Relaxed surfaces of Mo2C3Tc2 (P-6m2)

Miller indices refer to the conventional cell with roughly a = 2.9 Å, c = 21.1 Å. A slab's termination, or an adsorbate's site, needn't be the most stable one. Unless it was free, the lattice is the bulk crystal's, which may come from another functional.

A (0001) slab with CMoTc2 beyond the crystal's formula (C10Mo7Tc8), relaxed in r2SCAN:
25
Lattice="2.8731 0 0 -1.4366 2.4882 0 0 0 51.1376" pbc="T T F"
Tc 0 1.659 7.427
Tc 1.437 0.829 9.419
C 0 1.659 10.78
Mo 1.437 0.829 12.2
C 0 1.659 13.623
Mo 1.437 0.829 15.031
C 0 1.659 16.465
Mo 1.437 0.829 17.865
C 0 1.659 19.325
Tc 1.437 0.829 20.647
Tc 0 1.659 22.781
C 1.437 0.829 24.127
Mo 0 1.659 25.569
C 1.437 0.829 27.011
Tc 0 1.659 28.357
Tc 1.437 0.829 30.49
C 0 1.659 31.813
Mo 1.437 0.829 33.273
C 0 1.659 34.673
Mo 1.437 0.829 36.107
C 0 1.659 37.515
Mo 1.437 0.829 38.938
C 0 1.659 40.358
Tc 1.437 0.829 41.719
Tc 0 1.659 43.711

A (0001) slab with CMo beyond the crystal's formula (C10Mo7Tc6), relaxed in r2SCAN:
23
Lattice="2.8731 0 0 -1.4366 2.4882 0 0 0 46.8792" pbc="T T F"
Tc 1.437 0.829 7.332
C 0 1.659 8.57
Mo 1.437 0.829 10.076
C 0 1.659 11.473
Mo 1.437 0.829 12.916
C 0 1.659 14.325
Mo 1.437 0.829 15.748
C 0 1.659 17.19
Tc 1.437 0.829 18.529
Tc 0 1.659 20.652
C 1.437 0.829 22
Mo 0 1.659 23.44
C 1.437 0.829 24.879
Tc 0 1.659 26.227
Tc 1.437 0.829 28.35
C 0 1.659 29.689
Mo 1.437 0.829 31.131
C 0 1.659 32.555
Mo 1.437 0.829 33.964
C 0 1.659 35.406
Mo 1.437 0.829 36.803
C 0 1.659 38.31
Tc 1.437 0.829 39.547

A (0001) slab with C2MoTc2 beyond the crystal's formula (C8Mo5Tc6), relaxed in r2SCAN:
19
Lattice="2.8731 0 0 -1.4366 2.4882 0 0 0 41.2236" pbc="T T F"
Tc 0 1.659 7.349
C 1.437 0.829 8.593
Mo 0 1.659 10.095
C 1.437 0.829 11.514
Tc 0 1.659 12.884
Tc 1.437 0.829 14.996
C 0 1.659 16.33
Mo 1.437 0.829 17.778
C 0 1.659 19.19
Mo 1.437 0.829 20.612
C 0 1.659 22.033
Mo 1.437 0.829 23.446
C 0 1.659 24.894
Tc 1.437 0.829 26.228
Tc 0 1.659 28.34
C 1.437 0.829 29.71
Mo 0 1.659 31.128
C 1.437 0.829 32.63
Tc 0 1.659 33.874

A (0001) slab with C2MoTc4 beyond the crystal's formula (C8Mo5Tc8), relaxed in r2SCAN:
21
Lattice="2.8731 0 0 -1.4366 2.4882 0 0 0 45.482" pbc="T T F"
Tc 1.437 0.829 7.413
Tc 0 1.659 9.405
C 1.437 0.829 10.782
Mo 0 1.659 12.191
C 1.437 0.829 13.65
Tc 0 1.659 14.975
Tc 1.437 0.829 17.12
C 0 1.659 18.447
Mo 1.437 0.829 19.904
C 0 1.659 21.316
Mo 1.437 0.829 22.741
C 0 1.659 24.166
Mo 1.437 0.829 25.578
C 0 1.659 27.035
Tc 1.437 0.829 28.362
Tc 0 1.659 30.507
C 1.437 0.829 31.832
Mo 0 1.659 33.291
C 1.437 0.829 34.7
Tc 0 1.659 36.077
Tc 1.437 0.829 38.069

A (0001) slab with C2Mo3 beyond the crystal's formula (C8Mo7Tc4), relaxed in r2SCAN:
19
Lattice="2.8731 0 0 -1.4366 2.4882 0 0 0 41.3159" pbc="T T F"
Mo 1.437 0.829 7.343
C 0 1.659 8.683
Mo 1.437 0.829 10.129
C 0 1.659 11.545
Mo 1.437 0.829 12.966
C 0 1.659 14.41
Tc 1.437 0.829 15.745
Tc 0 1.659 17.869
C 1.437 0.829 19.219
Mo 0 1.659 20.658
C 1.437 0.829 22.097
Tc 0 1.659 23.447
Tc 1.437 0.829 25.57
C 0 1.659 26.906
Mo 1.437 0.829 28.35
C 0 1.659 29.771
Mo 1.437 0.829 31.187
C 0 1.659 32.633
Mo 1.437 0.829 33.973
